Relaxed structures from a DFT study of SF4 adsorbed on α-cristobalite SiO2(101) with 2.4 OSiMe3 and 2.4 OH per nm²

They can include metastable forms and reference structures, such as a clean host or a free molecule. Learned potentials proposed many of the starting structures, and made any amorphous part.

A slab (C12F4H48O64SSi36), relaxed in r2SCAN+rVV10 with the first 40 atoms held:
165
Lattice="12.8567 0 0 -2.0524 12.6918 0 0 0 33" pbc="T T F"
H 7.08 2.814 5
H 3.353 5.987 5
H -0.375 9.16 5
H 8.755 12.333 5
H 1.73 0.184 5.474
H 10.859 3.357 5.474
H 7.132 6.53 5.474
H 3.405 9.703 5.474
O 5.86 1.102 6.332
O 2.133 4.275 6.332
O 11.262 7.448 6.332
O 7.535 10.621 6.332
Si 6.589 2.542 6.355
Si 2.862 5.715 6.355
Si -0.866 8.888 6.355
Si 8.264 12.061 6.355
Si 2.254 0.294 6.843
O 9.267 0.518 6.773
Si 11.383 3.467 6.843
O 5.539 3.691 6.773
Si 7.656 6.64 6.843
O 1.812 6.864 6.773
Si 3.929 9.813 6.843
O 10.941 10.037 6.773
O 0 2.816 6.898
O 9.129 5.989 6.898
O 5.402 9.162 6.898
O 1.675 12.335 6.898
Si 5.232 0.017 7.345
O 2.383 1.84 7.29
Si 1.505 3.19 7.345
O 11.512 5.013 7.29
Si 10.634 6.363 7.345
O 7.785 8.186 7.29
Si 6.907 9.536 7.345
O 4.058 11.358 7.29
O 7.806 2.577 7.414
O 4.078 5.75 7.414
O 0.351 8.923 7.414
O 9.48 12.096 7.414
Si 9.103 1.722 7.835
Si 5.377 4.892 7.847
Si 1.647 8.068 7.84
O 10.411 2.67 7.866
O 6.681 5.846 7.866
O 2.957 9.014 7.866
Si 10.778 11.235 7.854
O -0.774 12.19 7.865
O 5.28 0.642 8.829
O 1.538 3.799 8.849
O 10.691 6.998 8.828
O 6.924 10.141 8.856
O 8.876 1.125 9.311
O 5.185 4.297 9.335
O 1.412 7.49 9.325
O 10.587 10.647 9.346
O 9.583 5.086 10.211
O 2.108 11.422 10.239
Si 4.82 0.205 10.309
O 0.465 1.902 10.293
Si 10.239 6.562 10.313
O 5.834 8.248 10.288
Si 1.112 3.382 10.351
Si 6.495 9.72 10.359
O 11.08 0.577 10.66
O 3.6 6.927 10.67
O 3.712 1.245 10.847
Si 9.589 1.178 10.754
O 7.363 3.78 10.767
Si 5.851 4.339 10.807
Si 2.109 7.531 10.777
O -0.116 10.111 10.8
Si -1.626 10.682 10.832
O 0.01 4.409 10.935
O 9.131 7.598 10.858
O 5.398 10.75 10.964
O 6.089 0.263 11.302
Si 12.536 0.896 11.289
O 9.688 2.692 11.318
O 2.383 3.434 11.347
Si 8.871 4.085 11.267
O 11.502 6.601 11.313
Si 5.061 7.232 11.285
Si 1.386 10.435 11.306
O 5.893 5.852 11.388
O 2.205 9.04 11.368
O 7.755 9.754 11.364
O -1.563 12.197 11.407
O 8.704 0.278 11.748
Si 3.623 2.519 11.841
O 4.976 3.403 11.783
O 1.243 6.621 11.777
O 10.337 9.767 11.813
Si 5.294 12.103 11.845
Si -0.106 5.734 11.863
Si 9.002 8.855 11.873
O 12.433 1.506 12.79
O 8.94 4.687 12.769
O 4.973 7.821 12.795
O 1.437 11.071 12.799
H 12.097 2.4 12.905
H 4.48 8.635 12.934
H 1.134 11.976 12.924
H 8.46 5.497 12.967
O 3.412 1.961 13.331
O -0.314 5.319 13.398
O 8.784 8.301 13.357
O 5.078 11.786 13.414
H 7.802 2.218 13.617
H -0.07 8.394 13.669
H 6.095 1.903 13.931
H 11.077 8.05 13.944
H 6.62 6.171 14.005
H 6.301 9.7 13.982
C 7.1 1.804 14.345
H 3.82 4.911 14.256
H 0.958 3.529 14.429
C -0.786 7.971 14.38
Si 7.523 0.041 14.702
H 2.13 6.701 14.744
F 9.129 0.002 14.834
H 11.768 0.367 14.823
H 5.232 3.984 14.758
Si -0.293 6.227 14.805
Si 7.993 8.099 14.807
Si 3.2 2.583 14.867
C 7.249 6.391 14.871
H 0.868 1.862 14.983
C 4.177 4.165 14.972
H 7.993 5.6 14.991
C 6.693 9.408 14.954
C 1.384 2.811 15.132
H 7.164 2.421 15.245
H -0.76 8.601 15.273
H 9.439 11.352 15.313
H 7.112 10.291 15.434
H 10.408 5.273 15.539
C 1.431 6.329 15.498
H 5.856 9.057 15.563
C 9.821 12.32 15.614
H 6.593 6.34 15.745
H 3.442 0.321 15.833
H 1.807 5.38 15.873
H 10.861 12.269 15.937
H 4.109 4.612 15.967
C 11.416 5.326 15.956
C 3.836 1.314 16.065
H 4.923 1.254 16.063
H 1.159 3.145 16.146
H 11.764 4.299 16.096
H 3.743 11.677 16.098
H 9.933 7.484 16.243
C 9.198 8.286 16.208
H 9.73 9.238 16.17
H 1.437 7.042 16.328
C 4.766 12.023 16.251
H 5.367 11.182 16.593
F 11.766 1.714 16.861
H 11.359 5.794 16.941
H 6.807 0.077 17.048
S 10.948 0.216 17.025
H 3.52 1.562 17.082
H 8.64 8.275 17.149
F 8.262 11.332 17.282
F 9.887 12.602 18.23

A slab (C12H48O64Si36), relaxed in r2SCAN+rVV10 with the first 40 atoms held:
160
Lattice="12.8567 0 0 -2.0524 12.6918 0 0 0 29" pbc="T T F"
H 7.08 2.814 5
H 3.353 5.987 5
H -0.375 9.16 5
H 8.755 12.333 5
H 1.73 0.184 5.474
H 10.859 3.357 5.474
H 7.132 6.53 5.474
H 3.405 9.703 5.474
O 5.86 1.102 6.332
O 2.133 4.275 6.332
O 11.262 7.448 6.332
O 7.535 10.621 6.332
Si 6.589 2.542 6.355
Si 2.862 5.715 6.355
Si -0.866 8.888 6.355
Si 8.264 12.061 6.355
Si 2.254 0.294 6.843
O 9.267 0.518 6.773
Si 11.383 3.467 6.843
O 5.539 3.691 6.773
Si 7.656 6.64 6.843
O 1.812 6.864 6.773
Si 3.929 9.813 6.843
O 10.941 10.037 6.773
O 0 2.816 6.898
O 9.129 5.989 6.898
O 5.402 9.162 6.898
O 1.675 12.335 6.898
Si 5.232 0.017 7.345
O 2.383 1.84 7.29
Si 1.505 3.19 7.345
O 11.512 5.013 7.29
Si 10.634 6.363 7.345
O 7.785 8.186 7.29
Si 6.907 9.536 7.345
O 4.058 11.358 7.29
O 7.806 2.577 7.414
O 4.078 5.75 7.414
O 0.351 8.923 7.414
O 9.48 12.096 7.414
Si 9.104 1.722 7.834
Si 5.377 4.891 7.847
Si 1.649 8.069 7.839
O 10.411 2.671 7.866
O 6.681 5.845 7.866
O 2.957 9.016 7.865
Si 10.778 11.235 7.854
O -0.774 12.19 7.865
O 5.28 0.634 8.836
O 10.676 7.001 8.828
O 6.935 10.151 8.847
O 1.522 3.801 8.85
O 8.88 1.123 9.309
O 5.181 4.295 9.334
O 1.43 7.486 9.324
O 10.587 10.64 9.344
O 9.608 5.067 10.215
O 2.12 11.406 10.237
Si 4.839 0.186 10.321
O 0.488 1.886 10.299
Si 10.248 6.55 10.316
O 5.876 8.225 10.261
Si 6.508 9.71 10.342
Si 1.123 3.37 10.358
O 11.095 0.576 10.65
O 7.374 3.766 10.733
O 3.632 6.935 10.674
Si 9.598 1.162 10.75
Si 5.862 4.323 10.799
Si 2.136 7.526 10.773
O -0.111 10.097 10.788
Si -1.62 10.668 10.828
O 3.732 1.216 10.883
O 9.137 7.565 10.898
O 5.399 10.722 10.945
O 0.021 4.378 10.985
O 6.11 0.232 11.311
Si 12.549 0.882 11.292
O 9.686 2.672 11.33
O 2.414 3.43 11.324
Si 8.874 4.066 11.258
O 11.532 6.597 11.288
Si 5.103 7.226 11.274
O 7.772 9.757 11.34
Si 1.389 10.423 11.303
O 5.912 5.833 11.389
O 2.208 9.029 11.374
O -1.554 12.181 11.405
O 8.726 0.243 11.736
Si 3.639 2.511 11.847
O 4.999 3.382 11.781
O 1.278 6.594 11.761
O 10.346 9.747 11.809
Si 5.316 12.064 11.849
Si -0.085 5.735 11.864
Si 9 8.852 11.875
O 12.446 1.486 12.793
O 8.916 4.677 12.759
O 5.049 7.832 12.779
O 1.428 11.061 12.794
H 12.067 2.364 12.906
H 8.46 5.508 12.925
H 4.666 8.706 12.906
H 1.079 11.949 12.922
O 3.392 1.995 13.349
O -0.308 5.401 13.421
O 8.729 8.335 13.365
O 5.141 11.699 13.404
H 0.009 8.485 13.451
H 7.662 2.144 13.623
H 11.171 8.201 13.849
H 5.977 1.739 13.954
H 3.856 4.967 14.156
C -0.669 8.131 14.233
H 9.896 0.367 14.271
H 6.402 9.883 14.318
C 6.989 1.696 14.36
H 0.924 3.612 14.403
H 6.84 6.058 14.368
H 2.246 6.814 14.563
H 5.237 4.005 14.678
Si -0.187 6.411 14.75
Si 5.457 12.641 14.75
Si 3.182 2.674 14.858
C 4.194 4.239 14.898
Si 8.082 8.13 14.877
H 0.845 1.971 15.045
C 1.365 2.928 15.13
H 8.424 5.629 15.053
C 7.602 6.344 15.1
H -0.577 8.828 15.069
C 6.55 9.157 15.117
C 7.284 12.659 15.121
H 5.662 8.525 15.159
H 7.027 2.328 15.252
C 1.568 6.502 15.362
H 7.689 11.675 15.357
H 10.528 5.613 15.701
H 1.931 5.56 15.768
H 3.418 11.786 15.834
H 4.157 4.726 15.875
H 3.343 0.479 15.983
H 9.531 0.621 15.976
C 11.565 5.65 16.038
H 9.666 9.69 15.951
H 4.868 1.358 16.128
C 3.785 1.466 16.134
H 1.177 3.326 16.131
H 7.136 6.237 16.085
H 10.235 8.032 16.139
C 9.348 8.661 16.134
H 6.621 9.705 16.058
C 4.463 11.89 16.13
H 11.884 4.623 16.232
H 1.629 7.255 16.154
H 4.834 10.897 16.381
H 11.598 6.196 16.983
H 4.497 12.502 17.035
H 3.489 1.808 17.13
H 8.903 8.623 17.132
